Relaxed structures from a DFT study of the step Si2H6(g) → Si2H5* + H* (at the two atoms of one dimer (bare Si and bare Si)) on clean Si(001)-2×1

They can include metastable forms, forms that only their symmetry keeps from distorting, and reference structures, such as a clean host or a free molecule. Many lattices were held, and may come from another functional. Learned potentials proposed many of the starting structures, and made any amorphous part.

A slab (38 H and 114 Si atoms), relaxed in r2SCAN+rVV10 with the first 64 atoms held:
152
Lattice="15.3748 0 0 0 15.3748 0 0 0 22" pbc="T T F"
H 1.922 0.789 4.75
H 5.766 0.789 4.75
H 9.609 0.789 4.75
H 13.453 0.789 4.75
H 1.922 3.055 4.75
H 5.766 3.055 4.75
H 9.609 3.055 4.75
H 13.453 3.055 4.75
H 1.922 4.633 4.75
H 5.766 4.633 4.75
H 9.609 4.633 4.75
H 13.453 4.633 4.75
H 1.922 6.899 4.75
H 5.766 6.899 4.75
H 9.609 6.899 4.75
H 13.453 6.899 4.75
H 1.922 8.476 4.75
H 5.766 8.476 4.75
H 9.609 8.476 4.75
H 13.453 8.476 4.75
H 1.922 10.742 4.75
H 5.766 10.742 4.75
H 9.609 10.742 4.75
H 13.453 10.742 4.75
H 1.922 12.32 4.75
H 5.766 12.32 4.75
H 9.609 12.32 4.75
H 13.453 12.32 4.75
H 1.922 14.586 4.75
H 5.766 14.586 4.75
H 9.609 14.586 4.75
H 13.453 14.586 4.75
Si 1.922 1.922 5.718
Si 5.766 1.922 5.718
Si 9.609 1.922 5.718
Si 13.453 1.922 5.718
Si 1.922 5.766 5.718
Si 5.766 5.766 5.718
Si 9.609 5.766 5.718
Si 13.453 5.766 5.718
Si 1.922 9.609 5.718
Si 5.766 9.609 5.718
Si 9.609 9.609 5.718
Si 13.453 9.609 5.718
Si 1.922 13.453 5.718
Si 5.766 13.453 5.718
Si 9.609 13.453 5.718
Si 13.453 13.453 5.718
Si 0 1.922 7.077
Si 3.844 1.922 7.077
Si 7.687 1.922 7.077
Si 11.531 1.922 7.077
Si 0 5.766 7.077
Si 3.844 5.766 7.077
Si 7.687 5.766 7.077
Si 11.531 5.766 7.077
Si 0 9.609 7.077
Si 3.844 9.609 7.077
Si 7.687 9.609 7.077
Si 11.531 9.609 7.077
Si 0 13.453 7.077
Si 3.844 13.453 7.077
Si 7.687 13.453 7.077
Si 11.531 13.453 7.077
Si 3.863 -0.001 8.44
Si 11.539 -0.001 8.439
Si 15.309 0 8.431
Si 3.904 3.842 8.43
Si 7.671 3.844 8.435
Si 11.582 3.846 8.44
Si 15.352 3.844 8.436
Si 3.861 7.686 8.434
Si 7.634 7.688 8.429
Si 11.561 7.683 8.424
Si 15.315 7.686 8.43
Si 3.903 11.534 8.426
Si 7.673 11.534 8.431
Si 11.595 11.534 8.428
Si 15.357 11.532 8.433
Si 7.627 15.373 8.436
Si 1.889 0 9.689
Si 1.949 3.843 9.687
Si 9.626 3.851 9.711
Si 1.893 7.688 9.691
Si 9.597 7.685 9.672
Si 1.953 11.532 9.687
Si 9.641 11.542 9.685
Si 9.574 15.366 9.708
Si 13.421 -0.001 9.887
Si 5.792 3.837 9.886
Si 13.474 3.846 9.894
Si 5.744 7.687 9.881
Si 13.432 7.684 9.886
Si 5.788 11.543 9.876
Si 13.481 11.53 9.887
Si 5.743 15.37 9.9
Si 1.921 1.922 11.014
Si 9.605 1.92 11.025
Si 1.92 5.764 11.013
Si 9.634 5.784 11.019
Si 1.925 9.612 11.015
Si 9.675 9.609 10.964
Si 9.607 13.445 11.042
Si 1.92 13.452 11.015
Si 5.769 1.92 11.306
Si 13.45 1.919 11.296
Si 5.754 5.763 11.286
Si 13.441 5.766 11.302
Si 5.755 9.62 11.268
Si 13.444 9.607 11.288
Si 5.774 13.445 11.312
Si 13.442 13.454 11.292
Si 7.834 9.592 12.413
Si 0.104 1.816 12.548
Si 3.736 2.03 12.549
Si 3.735 5.656 12.548
Si 7.788 5.803 12.524
Si 0.101 5.87 12.544
Si 0.097 9.501 12.536
Si 11.417 9.685 12.526
Si 3.736 13.348 12.549
Si 0.095 13.565 12.54
Si 7.794 1.797 12.568
Si 11.424 2.004 12.55
Si 11.407 5.717 12.552
Si 3.742 9.724 12.55
Si 11.43 13.319 12.568
Si 7.805 13.528 12.575
Si 2.851 0.002 13.282
Si 0.987 3.845 13.283
Si 8.719 3.806 13.297
Si 2.862 7.691 13.277
Si 0.965 11.533 13.268
Si 10.546 15.345 13.289
Si 8.681 11.522 13.45
Si 8.47 7.73 13.712
Si 10.878 7.712 13.704
Si 0.626 -0.001 14.001
Si 3.214 3.844 14.009
Si 10.932 3.852 13.964
Si 0.637 7.69 13.99
Si 3.186 11.538 13.998
Si 10.995 11.49 14.038
Si 8.323 15.355 14.009
H 11.353 7.726 15.12
H 5.76 10.776 15.062
H 8.087 11.329 15.143
Si 7.526 8.185 15.807
Si 6.986 10.471 15.841
H 6.209 7.512 15.987
H 8.392 7.862 16.97
H 6.928 11.121 17.175

A slab (38 H and 114 Si atoms), relaxed in rev-vdW-DF2 with the first 64 atoms held:
152
Lattice="15.3748 0 0 0 15.3748 0 0 0 22" pbc="T T F"
H 1.922 0.789 4.75
H 5.766 0.789 4.75
H 9.609 0.789 4.75
H 13.453 0.789 4.75
H 1.922 3.055 4.75
H 5.766 3.055 4.75
H 9.609 3.055 4.75
H 13.453 3.055 4.75
H 1.922 4.633 4.75
H 5.766 4.633 4.75
H 9.609 4.633 4.75
H 13.453 4.633 4.75
H 1.922 6.899 4.75
H 5.766 6.899 4.75
H 9.609 6.899 4.75
H 13.453 6.899 4.75
H 1.922 8.476 4.75
H 5.766 8.476 4.75
H 9.609 8.476 4.75
H 13.453 8.476 4.75
H 1.922 10.742 4.75
H 5.766 10.742 4.75
H 9.609 10.742 4.75
H 13.453 10.742 4.75
H 1.922 12.32 4.75
H 5.766 12.32 4.75
H 9.609 12.32 4.75
H 13.453 12.32 4.75
H 1.922 14.586 4.75
H 5.766 14.586 4.75
H 9.609 14.586 4.75
H 13.453 14.586 4.75
Si 1.922 1.922 5.718
Si 5.766 1.922 5.718
Si 9.609 1.922 5.718
Si 13.453 1.922 5.718
Si 1.922 5.766 5.718
Si 5.766 5.766 5.718
Si 9.609 5.766 5.718
Si 13.453 5.766 5.718
Si 1.922 9.609 5.718
Si 5.766 9.609 5.718
Si 9.609 9.609 5.718
Si 13.453 9.609 5.718
Si 1.922 13.453 5.718
Si 5.766 13.453 5.718
Si 9.609 13.453 5.718
Si 13.453 13.453 5.718
Si 0 1.922 7.077
Si 3.844 1.922 7.077
Si 7.687 1.922 7.077
Si 11.531 1.922 7.077
Si 0 5.766 7.077
Si 3.844 5.766 7.077
Si 7.687 5.766 7.077
Si 11.531 5.766 7.077
Si 0 9.609 7.077
Si 3.844 9.609 7.077
Si 7.687 9.609 7.077
Si 11.531 9.609 7.077
Si 0 13.453 7.077
Si 3.844 13.453 7.077
Si 7.687 13.453 7.077
Si 11.531 13.453 7.077
Si 15.309 0 8.443
Si 3.902 3.842 8.442
Si 7.671 3.843 8.446
Si 15.352 3.844 8.446
Si 3.861 7.686 8.444
Si 7.635 7.688 8.441
Si 11.562 7.683 8.434
Si 15.316 7.687 8.443
Si 3.901 11.534 8.439
Si 7.673 11.534 8.442
Si 11.594 11.534 8.44
Si 15.357 11.531 8.445
Si 7.627 15.373 8.449
Si 3.863 -0.001 8.45
Si 11.538 -0.001 8.45
Si 11.584 3.845 8.45
Si 1.891 -0.001 9.712
Si 1.947 3.843 9.711
Si 9.627 3.849 9.731
Si 1.896 7.687 9.715
Si 9.6 7.684 9.696
Si 1.95 11.532 9.713
Si 9.639 11.542 9.708
Si 9.575 15.367 9.735
Si 13.419 0.001 9.905
Si 5.792 3.836 9.903
Si 13.475 3.847 9.912
Si 5.744 7.687 9.897
Si 13.431 7.684 9.905
Si 5.788 11.543 9.893
Si 13.481 11.53 9.905
Si 5.742 15.37 9.919
Si 1.921 1.922 11.048
Si 9.638 5.78 11.049
Si 9.679 9.61 10.998
Si 9.608 1.922 11.065
Si 1.92 5.764 11.05
Si 1.925 9.611 11.052
Si 9.604 13.443 11.078
Si 1.918 13.452 11.051
Si 5.768 1.921 11.332
Si 13.449 1.921 11.322
Si 5.751 5.762 11.308
Si 13.441 5.766 11.329
Si 5.751 9.62 11.291
Si 13.441 9.607 11.314
Si 5.772 13.445 11.338
Si 13.44 13.455 11.315
Si 7.828 9.59 12.447
Si 0.099 1.808 12.589
Si 7.788 1.79 12.614
Si 3.74 2.04 12.592
Si 11.431 2.022 12.6
Si 3.74 5.648 12.592
Si 11.41 5.706 12.594
Si 7.784 5.796 12.555
Si 0.095 5.88 12.588
Si 0.09 9.49 12.577
Si 3.747 9.733 12.595
Si 11.421 9.696 12.573
Si 3.74 13.34 12.592
Si 11.435 13.316 12.608
Si 7.797 13.54 12.619
Si 0.086 13.575 12.581
Si 2.848 0.003 13.326
Si 0.988 3.845 13.328
Si 8.73 3.801 13.347
Si 2.861 7.691 13.324
Si 0.96 11.533 13.309
Si 10.547 15.353 13.332
Si 8.69 11.526 13.478
Si 10.884 7.71 13.746
Si 8.468 7.723 13.75
Si 0.606 -0.001 14.088
Si 3.232 3.844 14.097
Si 10.962 3.859 14.068
Si 0.618 7.691 14.08
Si 3.195 11.539 14.082
Si 11.013 11.495 14.12
Si 8.306 15.355 14.096
H 5.721 10.775 15.134
H 11.357 7.72 15.177
H 8.071 11.297 15.214
Si 7.473 8.147 15.84
Si 6.956 10.449 15.913
H 6.137 7.472 15.96
H 8.311 7.778 17.024
H 6.895 11.077 17.27

A slab (38 H and 114 Si atoms), relaxed in PBEsol with the first 64 atoms held:
152
Lattice="15.3748 0 0 0 15.3748 0 0 0 22" pbc="T T F"
H 1.922 0.789 4.75
H 5.766 0.789 4.75
H 9.609 0.789 4.75
H 13.453 0.789 4.75
H 1.922 3.055 4.75
H 5.766 3.055 4.75
H 9.609 3.055 4.75
H 13.453 3.055 4.75
H 1.922 4.633 4.75
H 5.766 4.633 4.75
H 9.609 4.633 4.75
H 13.453 4.633 4.75
H 1.922 6.899 4.75
H 5.766 6.899 4.75
H 9.609 6.899 4.75
H 13.453 6.899 4.75
H 1.922 8.476 4.75
H 5.766 8.476 4.75
H 9.609 8.476 4.75
H 13.453 8.476 4.75
H 1.922 10.742 4.75
H 5.766 10.742 4.75
H 9.609 10.742 4.75
H 13.453 10.742 4.75
H 1.922 12.32 4.75
H 5.766 12.32 4.75
H 9.609 12.32 4.75
H 13.453 12.32 4.75
H 1.922 14.586 4.75
H 5.766 14.586 4.75
H 9.609 14.586 4.75
H 13.453 14.586 4.75
Si 1.922 1.922 5.718
Si 5.766 1.922 5.718
Si 9.609 1.922 5.718
Si 13.453 1.922 5.718
Si 1.922 5.766 5.718
Si 5.766 5.766 5.718
Si 9.609 5.766 5.718
Si 13.453 5.766 5.718
Si 1.922 9.609 5.718
Si 5.766 9.609 5.718
Si 9.609 9.609 5.718
Si 13.453 9.609 5.718
Si 1.922 13.453 5.718
Si 5.766 13.453 5.718
Si 9.609 13.453 5.718
Si 13.453 13.453 5.718
Si 0 1.922 7.077
Si 3.844 1.922 7.077
Si 7.687 1.922 7.077
Si 11.531 1.922 7.077
Si 0 5.766 7.077
Si 3.844 5.766 7.077
Si 7.687 5.766 7.077
Si 11.531 5.766 7.077
Si 0 9.609 7.077
Si 3.844 9.609 7.077
Si 7.687 9.609 7.077
Si 11.531 9.609 7.077
Si 0 13.453 7.077
Si 3.844 13.453 7.077
Si 7.687 13.453 7.077
Si 11.531 13.453 7.077
Si 3.862 -0.001 8.438
Si 15.303 -0.001 8.431
Si 3.909 3.842 8.43
Si 7.671 3.844 8.433
Si 11.587 3.846 8.44
Si 15.352 3.844 8.434
Si 3.859 7.686 8.432
Si 7.629 7.688 8.429
Si 11.561 7.684 8.423
Si 15.307 7.686 8.431
Si 3.908 11.534 8.425
Si 7.675 11.534 8.429
Si 11.601 11.534 8.429
Si 15.356 11.531 8.432
Si 7.622 15.373 8.437
Si 11.538 15.373 8.438
Si 1.95 3.842 9.685
Si 9.627 3.852 9.71
Si 1.89 7.687 9.689
Si 9.596 7.686 9.672
Si 1.954 11.532 9.684
Si 9.643 11.545 9.684
Si 1.887 15.373 9.688
Si 9.572 15.367 9.709
Si 5.796 3.837 9.883
Si 13.478 3.845 9.893
Si 5.74 7.686 9.878
Si 13.426 7.685 9.889
Si 5.794 11.545 9.872
Si 13.485 11.529 9.888
Si 5.738 15.37 9.898
Si 13.416 15.371 9.888
Si 1.921 1.922 11.016
Si 9.607 1.922 11.028
Si 1.918 5.762 11.015
Si 9.633 5.783 11.021
Si 1.924 9.612 11.015
Si 9.675 9.612 10.967
Si 9.608 13.446 11.045
Si 1.92 13.45 11.018
Si 5.768 1.921 11.298
Si 13.45 1.918 11.29
Si 5.75 5.762 11.279
Si 13.439 5.765 11.299
Si 5.75 9.621 11.258
Si 13.442 9.608 11.288
Si 5.775 13.446 11.306
Si 13.442 13.451 11.291
Si 7.824 9.588 12.409
Si 0.1 1.797 12.544
Si 3.739 2.047 12.545
Si 11.428 2.022 12.548
Si 3.736 5.635 12.544
Si 7.781 5.799 12.517
Si 0.097 5.887 12.54
Si 0.097 9.484 12.533
Si 3.745 9.74 12.543
Si 11.415 9.697 12.53
Si 3.741 13.329 12.545
Si 0.093 13.576 12.541
Si 7.789 1.776 12.563
Si 11.407 5.695 12.552
Si 11.433 13.301 12.57
Si 7.802 13.548 12.572
Si 2.842 0 13.23
Si 0.997 3.843 13.233
Si 8.741 3.792 13.245
Si 2.849 7.689 13.223
Si 0.987 11.53 13.226
Si 10.536 15.345 13.238
Si 8.686 11.53 13.418
Si 8.482 7.723 13.697
Si 10.883 7.705 13.685
Si 3.209 3.841 14.031
Si 10.939 3.849 13.999
Si 0.641 7.689 14.013
Si 3.2 11.534 14.024
Si 0.633 15.372 14.022
Si 8.327 15.355 14.032
Si 10.989 11.487 14.063
H 5.743 10.768 14.948
H 11.341 7.72 15.122
H 8.099 11.369 15.129
Si 7.552 8.203 15.794
Si 6.969 10.477 15.77
H 6.238 7.507 16.014
H 8.444 7.928 16.968
H 6.849 11.135 17.114
